Relaxed crystal structures

K3Cu8S6 (C2/m), relaxed in r2SCAN:
{"group": "C2/m", "cell": {"a": 17.288, "b": 3.829, "c": 9.821, "beta": 106.71}, "sites": [["K", "2c", 0, 0, 0.5], ["K", "4i", 0.8075, 0, 0.206], ["Cu", "4i", 0.1965, 0, 0.4119], ["Cu", "4i", 0.5935, 0, 0.295], ["Cu", "4i", 0.0143, 0, 0.1395], ["Cu", "4i", 0.5895, 0, 0.0359], ["S", "4i", 0.661, 0, 0.5224], ["S", "4i", 0.1529, 0, 0.1534], ["S", "4i", 0.4564, 0, 0.2031]]}

KCuNb2S4 (R3m), relaxed in r2SCAN:
{"group": "R3m", "cell": {"a": 3.429, "c": 42.929}, "sites": [["K", "3a", 0, 0, 0.2778], ["Cu", "3a", 0, 0, 0.7682], ["Nb", "3a", 0, 0, 0.7021], ["Nb", "3a", 0, 0, 0.1879], ["S", "3a", 0, 0, -0.0004], ["S", "3a", 0, 0, 0.0726], ["S", "3a", 0, 0, 0.819], ["S", "3a", 0, 0, 0.8906]]}

KCu2NbS4 (P2), relaxed in r2SCAN:
{"group": "P2", "cell": {"a": 5.513, "b": 5.514, "c": 7.29, "beta": 114.08}, "sites": [["K", "1b", 0, 0.25, 0.5], ["Nb", "1a", 0, -0.0178, 0], ["Cu", "1a", 0, 0.4828, 0], ["Cu", "1c", 0.5, -0.0179, 0], ["S", "2e", 0.3475, 0.2287, 0.1939], ["S", "2e", 0.8588, 0.7402, 0.1937]]}

KCu2NbS4 (Pma2), relaxed in r2SCAN:
{"group": "Pma2", "cell": {"a": 13.389, "b": 5.511, "c": 5.513}, "sites": [["K", "2c", 0.25, 0.2675, 0.73], ["Nb", "2a", 0, 0, -0.0027], ["Cu", "2a", 0, 0, 0.4967], ["Cu", "2b", 0, 0.5, -0.0031], ["S", "4d", 0.0963, 0.2457, 0.2394], ["S", "4d", 0.0964, 0.7571, 0.7508]]}

KCu4S3 (P63/mmc), relaxed in r2SCAN:
{"group": "P6_3/mmc", "cell": {"a": 3.865, "c": 21.46}, "sites": [["K", "2d", "1/3", "2/3", 0.75], ["Cu", "4f", "1/3", "2/3", 0.0396], ["Cu", "4e", 0, 0, 0.122], ["S", "2a", 0, 0, 0], ["S", "4f", "1/3", "2/3", 0.1459]]}

KCu3S3 (P-6m2), relaxed in r2SCAN:
{"group": "P-6m2", "cell": {"a": 3.802, "c": 10.631}, "sites": [["K", "1f", "2/3", "1/3", 0.5], ["Cu", "1c", "1/3", "2/3", 0], ["Cu", "2g", 0, 0, 0.2273], ["S", "1a", 0, 0, 0], ["S", "2h", "1/3", "2/3", 0.2852]]}

KCuS (Pnma), relaxed in PBEsol:
{"group": "Pnma", "cell": {"a": 10.657, "b": 5.195, "c": 6.225}, "sites": [["K", "4c", 0.1538, 0.25, 0.4816], ["Cu", "4a", 0, 0, 0], ["S", "4c", 0.9109, 0.25, 0.7752]]}
